Relaxed surfaces of SLa5Sb4 (R-3m)

Miller indices refer to the conventional cell with roughly a = 4.6 Å, c = 55.2 Å. A slab's termination, or an adsorbate's site, needn't be the most stable one. Unless it was free, the lattice is the bulk crystal's, which may come from another functional.

A (1 0 -1 10) slab (20 La, 4 S and 16 Sb atoms), relaxed in r2SCAN:
40
Lattice="4.5559 0 0 0 22.6886 0 0 0 25.555" pbc="T T F"
Sb 2.278 2.13 7.725
Sb 2.278 6.832 7.784
La 0 4.479 7.9
Sb 2.278 11.537 7.869
Sb 2.278 20.143 7.924
La 0 9.156 7.987
La 0 22.491 7.953
La 0 13.798 8.179
S 2.278 15.888 8.25
La 0 17.963 8.4
La 2.278 2.116 11.021
Sb 0 4.442 11.09
La 2.278 6.772 11.092
Sb 0 22.481 11.109
Sb 0 9.102 11.172
La 2.278 11.417 11.205
La 2.278 16.064 11.25
Sb 0 13.755 11.279
S 0 18.125 11.265
La 2.278 20.193 11.267
Sb 2.278 2.073 14.276
La 0 18.323 14.288
S 2.278 20.391 14.29
La 0 22.452 14.305
La 0 4.41 14.35
Sb 2.278 6.725 14.383
Sb 2.278 16.035 14.446
La 0 9.056 14.463
Sb 2.278 11.385 14.465
La 0 13.711 14.534
La 2.278 20.553 17.155
S 0 22.627 17.305
La 2.278 2.029 17.376
La 2.278 6.671 17.568
La 2.278 16.025 17.602
Sb 0 18.373 17.631
Sb 0 4.291 17.686
La 2.278 11.349 17.655
Sb 0 8.995 17.771
Sb 0 13.698 17.83

A (10-17) slab (30 La, 6 S and 24 Sb atoms), relaxed in r2SCAN:
60
Lattice="9.1119 0 0 -2.278 20.6533 0 0 0 26.2357" pbc="T T F"
S 0.008 0.483 8.242
Sb 4.558 4.29 8.406
La 2.136 2.195 8.624
La 6.981 2.192 8.606
Sb 0 4.435 8.58
La 2.311 6.655 8.922
La 6.802 6.65 8.95
Sb 0.001 8.913 9.112
Sb 4.556 8.935 9.136
La 2.271 11.195 9.618
La 6.841 11.191 9.624
Sb -0.006 13.496 9.847
Sb 4.562 13.492 9.838
La 2.28 15.746 10.334
La 6.833 15.759 10.316
Sb 0.039 18.075 10.54
Sb 4.518 18.073 10.555
La 6.834 20.257 10.97
La 2.277 20.291 11.16
S 6.855 1.753 11.426
S 2.26 1.755 11.46
La -0.003 3.823 11.849
La 4.559 3.774 11.757
Sb 2.294 6.073 12.014
Sb 6.818 6.073 12.059
La -0.005 8.373 12.396
La 4.56 8.383 12.41
Sb 2.274 10.669 12.755
Sb 6.838 10.665 12.773
La 0.001 12.967 13.12
La 4.555 12.963 13.115
Sb 2.282 15.26 13.48
Sb 6.83 15.265 13.463
La -0.004 17.547 13.826
La 4.561 17.557 13.84
Sb 2.262 19.857 14.222
Sb 6.85 19.856 14.177
La 6.837 1.453 14.387
La 2.275 1.502 14.478
S -0.021 3.523 14.81
S 4.574 3.521 14.775
La 2.279 5.638 15.076
La 6.834 5.672 15.265
Sb 0.038 7.856 15.681
Sb 4.517 7.855 15.696
La 2.276 10.183 15.902
La 6.835 10.17 15.92
Sb -0.006 12.438 16.397
Sb 4.562 12.433 16.389
La 2.285 14.735 16.618
La 6.827 14.739 16.611
Sb 0 16.995 17.1
Sb 4.555 17.017 17.124
La 2.245 19.274 17.314
La 6.866 19.279 17.286
La -0.147 3.084 17.63
La 4.698 3.081 17.612
Sb 6.834 0.842 17.655
Sb 2.275 0.986 17.83
S 6.826 4.793 17.994
